Relaxed structures: Fdd2 Ba3P4(110) on Fm-3m PbS(100)

1 cell of Ba3P4(110) on 4 of PbS(100), with [001] along [001]; the film is strained by +1.2% and −3.9% in the plane and +1.1% along its normal. The learned potential PET-MAD placed the film on the substrate, for up to three pairs of terminations. DFT then relaxed up to 6 Å on each side of the interface, with the rest of the substrate held and the rest of the film rigid, and the same atoms of each slab alone.

The interface (24 Ba, 32 P, 32 Pb and 32 S atoms), relaxed in r2SCAN+rVV10:
120
Lattice="4.2033 4.2033 0 -8.4066 8.4066 0 0 0 60.48" pbc="T T F"
Pb -2.097 2.104 7.423
Pb -6.301 6.307 7.423
Pb -2.097 6.307 7.423
Pb -6.3 10.511 7.423
S 0.006 0.008 7.47
S -4.197 4.211 7.47
S 0.006 4.211 7.47
S -4.197 8.414 7.47
S -2.096 2.099 10.201
Pb -4.201 4.201 10.245
Pb 0.003 4.201 10.245
S -6.3 6.302 10.201
S -2.096 6.302 10.201
Pb -8.404 8.404 10.245
Pb -4.201 8.404 10.245
S -6.3 10.505 10.201
S 0 0 13.354
Pb -2.102 2.102 13.354
Pb 2.102 2.102 13.354
S -4.203 4.203 13.354
S 0 4.203 13.354
Pb -6.305 6.305 13.354
Pb -2.102 6.305 13.354
S -4.203 8.407 13.354
Pb 0 0 16.326
S -2.102 2.102 16.326
S 2.102 2.102 16.326
Pb -4.203 4.203 16.326
Pb 0 4.203 16.326
S -6.305 6.305 16.326
S -2.102 6.305 16.326
Pb -4.203 8.407 16.326
S 0 0 19.298
Pb -2.102 2.102 19.298
Pb 2.102 2.102 19.298
S -4.203 4.203 19.298
S 0 4.203 19.298
Pb -6.305 6.305 19.298
Pb -2.102 6.305 19.298
S -4.203 8.407 19.298
Pb 0 0 22.27
S -2.102 2.102 22.27
S 2.102 2.102 22.27
Pb -4.203 4.203 22.27
Pb 0 4.203 22.27
S -6.305 6.305 22.27
S -2.102 6.305 22.27
Pb -4.203 8.407 22.27
S 4.149 4.214 25.095
Pb 2.076 6.268 25.234
S -4.165 8.38 25.311
Pb -6.3 10.352 25.283
Pb -2.17 10.553 25.279
S 0.016 4.161 25.406
S -4.201 4.288 25.409
Pb -2.103 6.379 25.41
S -2.138 2.215 28.107
Pb 0.07 3.844 28.136
Pb 3.916 4.114 28.103
Pb -4.191 4.411 28.142
S -6.524 10.206 28.134
S -2.175 10.496 28.252
S -2.035 6.365 28.399
Pb -3.958 8.413 28.678
P 2.818 3.81 30.663
Ba 0.59 6.118 30.884
Ba -6.753 7.303 31.169
P -3.779 8.628 31.79
P -1.588 8.365 32.002
P -0.633 0.96 32.195
Ba 1.791 2.66 33.168
Ba -3.395 5.865 33.198
P -0.47 5.057 33.785
P -0.657 7.282 33.807
P -8.103 8.355 34.047
Ba -1.879 2.212 34.938
Ba -2.902 9.549 34.924
P 3.33 3.403 35.793
P -4.373 6.898 36.175
Ba -6.677 9.167 36.833
Ba -1.369 5.955 36.918
P -2.755 3.195 37.925
P -3.664 8.12 37.883
P -0.556 2.902 37.953
Ba 2.11 4.467 38.816
Ba -5.226 5.49 38.821
P 0.534 1.831 39.707
P -7.588 8.034 39.725
P -2.674 7.135 39.771
Ba -4.823 9.422 40.733
Ba -1.622 4.106 40.819
P -3.873 6.419 41.479
P 1.077 5.651 41.987
Ba -1.226 7.92 42.644
Ba -0.122 0.504 42.729
P -2.416 2.669 43.694
P -5.711 10.354 43.736
P -3.512 10.061 43.764
Ba 0.224 4.243 44.633
Ba -5.05 7.423 44.627
P -2.137 6.786 45.536
P -2.422 8.99 45.518
P -1.427 1.685 45.582
Ba -3.576 3.971 46.544
Ba -4.578 11.265 46.631
P 1.577 5.171 47.291
P -6.082 8.607 47.798
Ba 0.032 2.439 48.471
Ba -3.107 7.697 48.527
P -5.348 9.85 49.491
P -2.275 4.649 49.636
P -4.5 4.849 49.676
Ba 0.527 6.056 50.148
Ba -6.971 7.304 50.523
P -0.886 1.409 51.403
P -4.29 8.912 51.365
P -1.278 3.597 51.474
Ba -3.388 6.01 52.33
Ba 1.885 2.662 52.364
P -5.443 8.243 53.082

The strained slab of Fdd2 Ba3P4(110) alone (24 Ba and 32 P atoms), relaxed in r2SCAN+rVV10:
56
Lattice="4.2033 4.2033 0 -8.4066 8.4066 0 0 0 35.84" pbc="T T F"
P 2.844 4.038 6.592
Ba -6.904 7.205 7.245
Ba 0.697 6.118 7.303
P -1.754 8.225 8.153
P -3.942 8.658 8.22
P -0.592 0.997 8.26
Ba 1.981 2.545 9.158
Ba -3.495 5.855 9.453
P -0.52 5.033 9.964
P -0.694 7.26 9.986
P -8.117 8.398 10.172
Ba -1.864 2.188 11.109
Ba -2.904 9.573 11.143
P 3.312 3.396 11.91
P -4.39 6.918 12.352
Ba -6.694 9.187 13.01
Ba -1.387 5.975 13.095
P -0.573 2.922 14.13
P -2.772 3.215 14.102
P -3.681 8.14 14.06
Ba 2.092 4.487 14.993
Ba -5.244 5.51 14.998
P 0.516 1.851 15.884
P -2.692 7.155 15.948
P -7.605 8.053 15.902
Ba -4.841 9.441 16.91
Ba -1.639 4.126 16.997
P -3.891 6.439 17.656
P 1.06 5.671 18.164
Ba -1.243 7.94 18.822
Ba -0.139 0.524 18.906
P -2.434 2.689 19.872
P -3.529 10.081 19.941
P -5.728 10.374 19.913
Ba 0.207 4.263 20.81
Ba -5.067 7.442 20.804
P -2.155 6.806 21.713
P -2.44 9.01 21.695
P -1.444 1.704 21.759
Ba -3.593 3.991 22.721
Ba -4.595 11.285 22.808
P 1.56 5.191 23.468
P -6.099 8.627 23.975
Ba 0.015 2.459 24.648
Ba -3.125 7.717 24.704
P -5.365 9.87 25.668
P -2.292 4.669 25.813
P -4.518 4.869 25.853
Ba 0.51 6.076 26.325
Ba -6.989 7.323 26.701
P -4.307 8.932 27.542
P -0.903 1.429 27.58
P -1.295 3.617 27.651
Ba 1.867 2.682 28.541
Ba -3.405 6.03 28.507
P -5.461 8.263 29.259
